Relaxed crystal structures

Cs2MoBr6 (Fm-3m), relaxed in r2SCAN+U:
{"group": "Fm-3m", "cell": {"a": 10.877}, "sites": [["Cs", "8c", 0.25, 0.25, 0.25], ["Mo", "4a", 0, 0, 0], ["Br", "24e", 0.236, 0, 0]]}

MoBr3 (P63/mcm), relaxed in r2SCAN+U:
{"group": "P6_3/mcm", "cell": {"a": 6.821, "c": 6.493}, "sites": [["Mo", "2b", 0, 0, 0], ["Br", "6g", 0.303, 0, 0.25]]}

K2MoBr4 (P4/mmm), relaxed in r2SCAN+U:
{"group": "P4/mmm", "cell": {"a": 7.723, "c": 4.158}, "sites": [["Mo", "1a", 0, 0, 0], ["K", "2e", 0, 0.5, 0.5], ["Br", "4j", 0.2405, 0.2405, 0]]}

Rb2MoBr4 (P4/mmm), relaxed in r2SCAN+U:
{"group": "P4/mmm", "cell": {"a": 7.918, "c": 4.362}, "sites": [["Mo", "1a", 0, 0, 0], ["Rb", "2e", 0, 0.5, 0.5], ["Br", "4j", 0.2351, 0.2351, 0]]}

Tl2MoBr4 (P4/mmm), relaxed in r2SCAN+U:
{"group": "P4/mmm", "cell": {"a": 7.784, "c": 4.147}, "sites": [["Mo", "1a", 0, 0, 0], ["Tl", "2e", 0, 0.5, 0.5], ["Br", "4j", 0.2388, 0.2388, 0]]}

Tl3MoBr5 (C2/m), relaxed in r2SCAN+U:
{"group": "C2/m", "cell": {"a": 29.483, "b": 4.24, "c": 10.635, "beta": 100.51}, "sites": [["Tl", "2b", 0, 0.5, 0], ["Tl", "2d", 0, 0.5, 0.5], ["Tl", "4i", 0.6885, 0, 0.112], ["Tl", "4i", 0.6859, 0, 0.5664], ["Mo", "4i", 0.0974, 0, 0.7977], ["Br", "4i", 0.1885, 0, 0.8395], ["Br", "4i", 0.0066, 0, 0.7559], ["Br", "4i", 0.0971, 0, 0.0448], ["Br", "4i", 0.0935, 0, 0.5492], ["Br", "4i", 0.2035, 0, 0.3444]]}

In3MoBr5 (C2/m), relaxed in r2SCAN+U:
{"group": "C2/m", "cell": {"a": 29.435, "b": 4.166, "c": 10.628, "beta": 100.46}, "sites": [["In", "2b", 0, 0.5, 0], ["In", "2d", 0, 0.5, 0.5], ["In", "4i", 0.689, 0, 0.1155], ["In", "4i", 0.6863, 0, 0.5683], ["Mo", "4i", 0.0975, 0, 0.797], ["Br", "4i", 0.1884, 0, 0.8355], ["Br", "4i", 0.0065, 0, 0.7572], ["Br", "4i", 0.0982, 0, 0.0452], ["Br", "4i", 0.093, 0, 0.5481], ["Br", "4i", 0.2034, 0, 0.3442]]}

InBr (Cmcm), relaxed in r2SCAN+U:
{"group": "Cmcm", "cell": {"a": 4.576, "b": 12.423, "c": 4.578}, "sites": [["In", "4c", 0, 0.3927, 0.25], ["Br", "4c", 0, 0.1523, 0.25]]}
